Relaxed surfaces of Y3Mg5 (Cmmm)

Miller indices refer to the conventional cell with roughly a = 7.7 Å, b = 10.6 Å, c = 5.2 Å. A slab's termination, or an adsorbate's site, needn't be the most stable one. Unless it was free, the lattice is the bulk crystal's, which may come from another functional.

A (010) slab (15 Mg and 9 Y atoms), relaxed in r2SCAN with the first 8 atoms held:
24
Lattice="5.2062 0 0 0 7.7067 0 0 0 28.6149" pbc="T T F"
Y 2.603 3.853 12.933
Mg 0 1.927 13.041
Mg 0 5.78 13.041
Y 2.603 0 13.149
Mg 0 0 15.682
Mg 2.603 1.912 15.682
Y 0 3.853 15.682
Mg 2.603 5.795 15.682
Y 2.603 0 7.668
Y 2.603 3.853 7.835
Mg 0 2.023 7.88
Mg 0 5.683 7.88
Y 0 0 10.389
Mg 2.603 1.94 10.365
Mg 2.603 5.767 10.365
Mg 0 3.853 10.451
Y 2.603 0 18.323
Mg 0 1.876 18.255
Mg 0 5.83 18.255
Y 2.603 3.853 18.414
Mg 0 3.853 20.663
Y 0 0 20.855
Mg 2.603 2.058 20.993
Mg 2.603 5.649 20.993

A (001) slab (15 Mg and 9 Y atoms), relaxed in r2SCAN with the first 8 atoms held:
24
Lattice="6.5388 0 0 -1.9972 6.2263 0 0 0 28.3154" pbc="T T F"
Mg 1.144 1.568 12.856
Y 4.318 1.62 12.856
Y 0.224 4.606 12.856
Mg 3.398 4.658 12.856
Y 0 0 15.459
Mg 3.269 0 15.459
Mg -0.999 3.113 15.459
Mg 2.271 3.113 15.459
Y 4.452 1.522 7.644
Y 0.089 4.704 7.644
Mg 1.246 1.708 7.754
Mg 3.295 4.518 7.754
Y 0 0 10.222
Mg 3.269 0 10.212
Mg -0.999 3.113 10.212
Mg 2.271 3.113 10.344
Mg 1.164 1.596 17.963
Mg 3.378 4.631 17.963
Y 4.334 1.609 18.138
Y 0.208 4.618 18.138
Y 0 0 20.404
Mg 2.271 3.113 20.47
Mg 3.269 0 20.711
Mg -0.999 3.113 20.711

A (110) slab (15 Mg and 9 Y atoms), relaxed in r2SCAN with the first 12 atoms held:
24
Lattice="5.2062 0 0 0 6.5388 0 0 0 32.4861" pbc="T T F"
Mg 2.603 5.395 12.332
Y 2.603 2.221 12.383
Mg 0 0.999 13.876
Mg 0 4.268 13.876
Mg 2.603 3.141 15.421
Y 2.603 6.315 15.369
Y 0 1.997 16.99
Mg 0 5.267 16.99
Mg 2.603 0.853 18.558
Y 2.603 4.218 18.61
Mg 0 2.996 20.103
Mg 0 6.265 20.103
Mg 0 5.627 7.786
Mg 0 2.372 8.09
Mg 2.603 0.91 8.919
Y 2.603 4.214 9.23
Y 0 0.102 10.729
Mg 0 3.409 10.97
Mg 2.603 5.109 21.595
Y 2.603 1.718 21.65
Y 0 4.261 23.103
Mg 0 0.964 23.373
Mg 2.603 2.867 24.577
Y 2.603 6.133 24.746

A (221) slab (20 Mg and 12 Y atoms), relaxed in r2SCAN:
32
Lattice="6.5388 0 0 1.9972 12.132 0 0 0 23.425" pbc="T T F"
Mg 5.287 7.512 7.316
Mg 3.185 4.527 7.464
Mg 7.493 10.735 7.463
Mg 1.076 1.559 7.649
Y 4.206 10.609 7.806
Y 2.142 7.55 7.938
Mg 4.329 1.559 8.014
Y 6.385 4.634 8.068
Y 6.284 8.994 10.044
Y 2.272 3.109 10.172
Y 8.459 12.112 10.162
Mg 4.299 6.07 10.315
Mg 5.198 12.076 10.504
Mg 5.459 3.033 10.626
Mg 3.097 9.074 10.577
Mg 1.09 6.115 10.658
Mg 1.08 1.435 12.799
Mg 5.439 7.526 12.848
Mg 7.446 10.485 12.767
Mg 3.338 4.524 12.921
Mg 4.237 10.531 13.111
Y 4.267 1.36 13.253
Y 6.616 4.488 13.263
Y 2.252 7.606 13.381
Mg 2.21 2.909 15.411
Y 2.151 11.967 15.357
Y 6.393 9.05 15.487
Y 4.33 5.991 15.619
Mg 5.463 2.909 15.776
Mg 1.043 5.865 15.962
Mg 5.351 12.073 15.961
Mg 3.249 9.088 16.109

A (100) slab (15 Mg and 9 Y atoms), relaxed in r2SCAN with the first 8 atoms held:
24
Lattice="5.2062 0 0 0 10.5655 0 0 0 24.9482" pbc="T T F"
Mg 2.603 0 11.503
Mg 0 2.641 11.518
Mg 2.603 5.283 11.533
Mg 0 7.924 11.518
Y 0 0 13.445
Y 2.603 2.749 13.445
Mg 0 5.283 13.445
Y 2.603 7.816 13.445
Mg 2.603 0 7.626
Mg 0 2.616 7.6
Mg 2.603 5.283 7.556
Mg 0 7.95 7.6
Mg 0 0 9.608
Y 2.603 2.584 9.579
Y 0 5.283 9.648
Y 2.603 7.981 9.579
Mg 2.603 0 15.32
Mg 0 2.665 15.346
Mg 0 7.901 15.346
Mg 2.603 5.283 15.372
Mg 0 0 17.03
Y 0 5.283 17.165
Y 2.603 2.512 17.256
Y 2.603 8.054 17.256

A (021) slab (15 Mg and 9 Y atoms), relaxed in r2SCAN with the first 8 atoms held:
24
Lattice="7.7067 0 0 -3.8534 7.417 0 0 0 24.6461" pbc="T T F"
Y 0 0 11.434
Mg 3.853 0 11.434
Y 0 3.785 11.358
Y 3.853 3.632 11.51
Mg 1.941 1.827 13.288
Mg 5.765 1.827 13.288
Mg -1.927 5.536 13.288
Mg 1.927 5.536 13.288
Y 0 0.135 7.698
Y 3.853 3.736 7.763
Y 0 7.331 7.82
Mg 0 3.716 7.946
Mg 1.981 1.827 9.586
Mg 5.725 1.827 9.586
Mg -1.952 5.61 9.579
Mg 1.952 5.61 9.579
Y 3.853 0.025 15.125
Y 0 3.642 15.064
Mg 3.853 3.657 15.181
Y 3.853 7.292 15.221
Mg 1.887 1.79 17.067
Mg 5.82 1.79 17.067
Mg -1.818 5.532 17.067
Mg 1.818 5.532 17.067
